Relaxed crystal structures

Ba2CaMoO6 (I4/m), relaxed in HSE06:
{"group": "I4/m", "cell": {"a": 5.906, "c": 8.412}, "sites": [["Ba", "4d", 0, 0.5, 0.25], ["Ca", "2a", 0, 0, 0], ["Mo", "2b", 0, 0, 0.5], ["O", "4e", 0, 0, 0.2729], ["O", "8h", 0.2439, 0.3029, 0]]}

Ba2SrMoO6 (R-3), relaxed in HSE06:
{"group": "R-3", "cell": {"a": 6.106, "c": 14.548}, "sites": [["Ba", "6c", 0, 0, 0.2535], ["Sr", "3a", 0, 0, 0], ["Mo", "3b", 0, 0, 0.5], ["O", "18f", 0.2524, 0.3798, 0.0909]]}

Ra2CaMoO6 (Fm-3m), relaxed in HSE06:
{"group": "Fm-3m", "cell": {"a": 8.469}, "sites": [["Ra", "8c", 0.25, 0.25, 0.25], ["Ca", "4a", 0, 0, 0], ["Mo", "4b", 0.5, 0.5, 0.5], ["O", "24e", 0.274, 0, 0]]}

Ra2CaMoO6 (Fm-3m), relaxed in PBEsol:
{"group": "Fm-3m", "cell": {"a": 8.427}, "sites": [["Ra", "8c", 0.25, 0.25, 0.25], ["Ca", "4a", 0, 0, 0], ["Mo", "4b", 0.5, 0.5, 0.5], ["O", "24e", 0.2717, 0, 0]]}

Ra2SrMoO6 (R-3), relaxed in HSE06:
{"group": "R-3", "cell": {"a": 6.136, "c": 14.884}, "sites": [["Ra", "6c", 0, 0, 0.2508], ["Sr", "3a", 0, 0, 0], ["Mo", "3b", 0, 0, 0.5], ["O", "18f", 0.2256, 0.3756, 0.0925]]}

Cs2ThMoO6 (Fm-3m), relaxed in HSE06:
{"group": "Fm-3m", "cell": {"a": 8.583}, "sites": [["Cs", "8c", 0.25, 0.25, 0.25], ["Th", "4a", 0, 0, 0], ["Mo", "4b", 0.5, 0.5, 0.5], ["O", "24e", 0.275, 0, 0]]}

Ba3MoO6 (R-3), relaxed in HSE06:
{"group": "R-3", "cell": {"a": 6.31, "c": 14.6}, "sites": [["Ba", "6c", 0, 0, 0.2599], ["Ba", "3a", 0, 0, 0], ["Mo", "3b", 0, 0, 0.5], ["O", "18f", 0.2834, 0.3982, 0.0903]]}
